Relaxed structures: P63mc PbI2(0001) [4H polytype] on R-3m RbDyO2(0001)

7 cells of PbI2(0001) on 12 of RbDyO2(0001), with [5-4-10] along [01-10]; the film is strained by −0.7% and −0.7% in the plane and +0.7% along its normal. The learned potential PET-MAD placed the film on the substrate, for up to three pairs of terminations. DFT then relaxed up to 6 Å on each side of the interface, with the rest of the substrate held and the rest of the film rigid, and the same atoms of each slab alone.

The interface (36 Dy, 56 I, 72 O, 28 Pb and 36 Rb atoms), relaxed in r2SCAN+rVV10:
228
Lattice="-10.3993 6.0041 0 -10.3993 -6.0041 0 0 0 61.44" pbc="T T F"
Rb -8.796 -3.079 6.942
Rb -17.462 -0.077 6.942
Rb -10.529 -0.077 6.942
Rb -3.596 -0.077 6.942
Rb -12.263 2.925 6.942
Rb -5.33 2.925 6.942
O -7.002 -4.04 8.778
O -15.668 -1.038 8.778
O -8.735 -1.038 8.778
O -1.802 -1.038 8.778
O -10.468 1.964 8.778
O -3.535 1.964 8.778
O -10.359 -3.976 8.888
O -19.025 -0.974 8.888
O -12.092 -0.974 8.888
O -5.159 -0.974 8.888
O -13.825 2.028 8.888
O -6.892 2.028 8.888
Dy -12.126 -4.997 9.872
Dy -13.859 -1.995 9.872
Dy -6.926 -1.995 9.872
Dy -15.593 1.007 9.872
Dy -8.66 1.007 9.872
Dy -10.393 4.009 9.872
Dy -8.682 -5.01 10.019
Dy -10.415 -2.008 10.019
Dy -3.482 -2.008 10.019
Dy -12.149 0.994 10.019
Dy -5.216 0.994 10.019
Dy -6.949 3.996 10.019
O -15.579 -2.987 11.14
O -12.172 -3.023 11.088
O -8.646 -2.987 11.14
O -5.239 -3.023 11.088
O -17.312 0.015 11.14
O -13.905 -0.021 11.088
O -10.379 0.015 11.14
O -6.973 -0.021 11.088
O -3.446 0.015 11.14
O -0.04 -0.021 11.088
O -12.112 3.017 11.14
O -8.706 2.982 11.088
Rb -10.399 -4.003 13.187
Rb -6.933 -4.003 13.187
Rb -15.599 -1.001 13.187
Rb -12.133 -1.001 13.187
Rb -8.666 -1.001 13.187
Rb -5.2 -1.001 13.187
Rb -1.733 -1.001 13.187
Rb -13.866 2.001 13.187
Rb -10.399 2.001 13.187
Rb -6.933 2.001 13.187
Rb -3.466 2.001 13.187
Rb -8.666 5.003 13.187
O -8.666 -5.003 15.28
O -13.866 -2.001 15.28
O -10.399 -2.001 15.28
O -6.933 -2.001 15.28
O -3.466 -2.001 15.28
O -15.599 1.001 15.28
O -12.133 1.001 15.28
O -8.666 1.001 15.28
O -5.2 1.001 15.28
O -1.733 1.001 15.28
O -10.399 4.003 15.28
O -6.933 4.003 15.28
Dy -12.133 -3.002 16.425
Dy -8.666 -3.002 16.425
Dy -5.2 -3.002 16.425
Dy -17.332 0 16.425
Dy -13.866 0 16.425
Dy -10.399 0 16.425
Dy -6.933 0 16.425
Dy -3.466 0 16.425
Dy 0 0 16.425
Dy -12.133 3.002 16.425
Dy -8.666 3.002 16.425
Dy -5.2 3.002 16.425
O -10.399 -4.003 17.569
O -6.933 -4.003 17.569
O -15.599 -1.001 17.569
O -12.133 -1.001 17.569
O -8.666 -1.001 17.569
O -5.2 -1.001 17.569
O -1.733 -1.001 17.569
O -13.866 2.001 17.569
O -10.399 2.001 17.569
O -6.933 2.001 17.569
O -3.466 2.001 17.569
O -8.666 5.003 17.569
Rb -8.666 -5.003 19.663
Rb -13.866 -2.001 19.663
Rb -10.399 -2.001 19.663
Rb -6.933 -2.001 19.663
Rb -3.466 -2.001 19.663
Rb -15.599 1.001 19.663
Rb -12.133 1.001 19.663
Rb -8.666 1.001 19.663
Rb -5.2 1.001 19.663
Rb -1.733 1.001 19.663
Rb -10.399 4.003 19.663
Rb -6.933 4.003 19.663
O -8.694 -3.017 21.716
O -17.362 -0.013 21.708
O -10.427 -0.016 21.72
O -3.494 -0.022 21.718
O -12.164 2.986 21.725
O -5.226 2.985 21.704
O -10.366 -5.983 21.775
O -12.092 -2.978 21.774
O -13.824 0.027 21.777
O -6.895 0.016 21.775
O -15.558 3.024 21.784
O -8.635 3.021 21.769
Dy -13.854 -3.997 22.821
Dy -6.923 -3.997 22.831
Dy -15.588 -0.993 22.816
Dy -8.656 -0.997 22.835
Dy -1.725 -0.996 22.84
Dy -10.391 2.006 22.837
Dy -10.412 -4.009 22.981
Dy -12.143 -1.007 22.985
Dy -5.212 -1.009 22.989
Dy -13.878 1.994 22.992
Dy -6.947 1.992 22.967
Dy -8.683 4.994 22.968
O -13.918 -2.031 23.941
O -17.266 -1.964 24.045
O -6.986 -2.034 23.96
O -15.654 0.964 23.953
O -8.713 0.973 23.954
O -1.784 0.976 23.953
O -10.448 3.973 23.96
O -10.328 -1.962 24.075
O -3.396 -1.958 24.091
O -18.999 1.038 24.063
O -12.061 1.04 24.078
O -5.131 1.044 24.059
Rb -15.492 -2.926 25.855
Rb -8.544 -2.949 25.914
Rb -17.244 0.034 25.872
Rb -10.258 0.072 25.912
Rb -3.342 0.1 25.906
Rb -12.016 3.069 25.922
I -10.893 -4.235 29.328
I -7.9 -0.77 29.335
I -12.392 0.086 29.343
I -9.389 3.501 29.331
I -3.447 -1.642 29.365
I -16.792 0.967 29.444
I -4.906 2.636 29.489
Pb -10.383 -1.642 31.225
Pb -5.925 -2.452 31.336
Pb -19.307 0.08 31.273
Pb -7.442 1.799 31.314
Pb -11.851 2.646 31.272
Pb -14.815 -0.764 31.374
Pb -2.912 0.914 31.357
I -8.416 -3.338 33.135
I -9.908 0.908 33.148
I -12.809 -2.493 33.173
I -17.326 -1.625 33.16
I -5.428 0.123 33.185
I -14.328 1.847 33.174
I -11.331 5.19 33.183
I -10.861 -4.199 36.45
I -3.433 -1.625 36.45
I -7.89 -0.768 36.45
I -12.347 0.09 36.45
I -16.803 0.948 36.45
I -4.918 2.663 36.45
I -9.375 3.521 36.45
Pb -8.383 -3.338 38.349
Pb -12.84 -2.48 38.349
Pb -17.297 -1.622 38.349
Pb -5.412 0.093 38.349
Pb -9.869 0.951 38.349
Pb -14.325 1.809 38.349
Pb -11.354 5.24 38.349
I -5.907 -2.483 40.25
I -10.364 -1.625 40.25
I -14.821 -0.767 40.25
I -19.278 0.09 40.25
I -2.936 0.948 40.25
I -7.393 1.806 40.25
I -11.85 2.664 40.25
I -10.86 -4.2 43.562
I -3.432 -1.627 43.562
I -7.889 -0.769 43.562
I -12.346 0.089 43.562
I -16.803 0.947 43.562
I -4.918 2.662 43.562
I -9.375 3.52 43.562
Pb -5.908 -2.486 45.459
Pb -10.365 -1.629 45.459
Pb -14.822 -0.771 45.459
Pb -19.279 0.087 45.459
Pb -2.937 0.945 45.459
Pb -7.394 1.802 45.459
Pb -11.851 2.66 45.459
I -8.386 -3.343 47.358
I -12.843 -2.486 47.358
I -17.3 -1.628 47.358
I -5.415 0.088 47.358
I -9.872 0.945 47.358
I -14.328 1.803 47.358
I -11.357 5.234 47.358
I -10.851 -4.205 50.665
I -3.423 -1.632 50.665
I -7.88 -0.774 50.665
I -12.337 0.083 50.665
I -16.794 0.941 50.665
I -4.909 2.656 50.665
I -9.366 3.514 50.665
Pb -8.381 -3.343 52.561
Pb -12.838 -2.485 52.561
Pb -17.295 -1.627 52.561
Pb -5.41 0.088 52.561
Pb -9.867 0.946 52.561
Pb -14.324 1.804 52.561
Pb -11.352 5.235 52.561
I -5.914 -2.485 54.467
I -10.371 -1.627 54.467
I -14.828 -0.769 54.467
I -19.285 0.089 54.467
I -2.943 0.946 54.467
I -7.4 1.804 54.467
I -11.857 2.662 54.467

The strained slab of P63mc PbI2(0001) [4H polytype] alone (56 I and 28 Pb atoms), relaxed in r2SCAN+rVV10:
84
Lattice="-10.3993 6.0041 0 -10.3993 -6.0041 0 0 0 38.4" pbc="T T F"
I -10.874 -4.216 6.624
I -3.448 -1.645 6.623
I -7.904 -0.79 6.625
I -12.361 0.071 6.624
I -16.816 0.93 6.621
I -4.931 2.642 6.624
I -9.385 3.495 6.623
Pb -5.921 -2.504 8.527
Pb -10.375 -1.643 8.526
Pb -14.833 -0.787 8.526
Pb -19.289 0.07 8.524
Pb -2.947 0.93 8.526
Pb -7.406 1.785 8.527
Pb -11.862 2.646 8.526
I -8.398 -3.359 10.421
I -12.852 -2.503 10.422
I -17.314 -1.645 10.422
I -5.426 0.07 10.422
I -9.886 0.932 10.423
I -14.34 1.787 10.424
I -11.368 5.22 10.425
I -10.873 -4.213 13.762
I -3.445 -1.64 13.762
I -7.902 -0.782 13.762
I -12.359 0.075 13.762
I -16.816 0.933 13.762
I -4.931 2.649 13.762
I -9.387 3.506 13.762
Pb -8.395 -3.352 15.66
Pb -12.852 -2.494 15.66
Pb -17.309 -1.637 15.66
Pb -5.424 0.079 15.66
Pb -9.881 0.937 15.66
Pb -14.338 1.794 15.66
Pb -11.367 5.225 15.66
I -5.919 -2.497 17.561
I -10.376 -1.64 17.561
I -14.833 -0.782 17.561
I -19.29 0.076 17.561
I -2.948 0.934 17.561
I -7.405 1.791 17.561
I -11.862 2.649 17.561
I -10.873 -4.214 20.874
I -3.444 -1.641 20.874
I -7.901 -0.783 20.874
I -12.358 0.074 20.874
I -16.815 0.932 20.874
I -4.93 2.648 20.874
I -9.387 3.505 20.874
Pb -5.92 -2.501 22.771
Pb -10.377 -1.643 22.771
Pb -14.834 -0.785 22.771
Pb -19.291 0.072 22.771
Pb -2.949 0.93 22.771
Pb -7.406 1.788 22.771
Pb -11.863 2.645 22.771
I -8.398 -3.358 24.669
I -12.855 -2.5 24.669
I -17.312 -1.642 24.669
I -5.427 0.073 24.669
I -9.884 0.931 24.669
I -14.341 1.789 24.669
I -11.37 5.22 24.669
I -10.864 -4.22 27.977
I -3.435 -1.647 27.977
I -7.892 -0.789 27.977
I -12.349 0.069 27.977
I -16.806 0.927 27.977
I -4.921 2.642 27.977
I -9.378 3.5 27.977
Pb -8.394 -3.357 29.873
Pb -12.85 -2.499 29.873
Pb -17.307 -1.642 29.873
Pb -5.422 0.074 29.873
Pb -9.879 0.932 29.873
Pb -14.336 1.789 29.873
Pb -11.365 5.22 29.873
I -5.926 -2.499 31.779
I -10.383 -1.641 31.779
I -14.84 -0.784 31.779
I -19.297 0.074 31.779
I -2.955 0.932 31.779
I -7.412 1.789 31.779
I -11.869 2.647 31.779
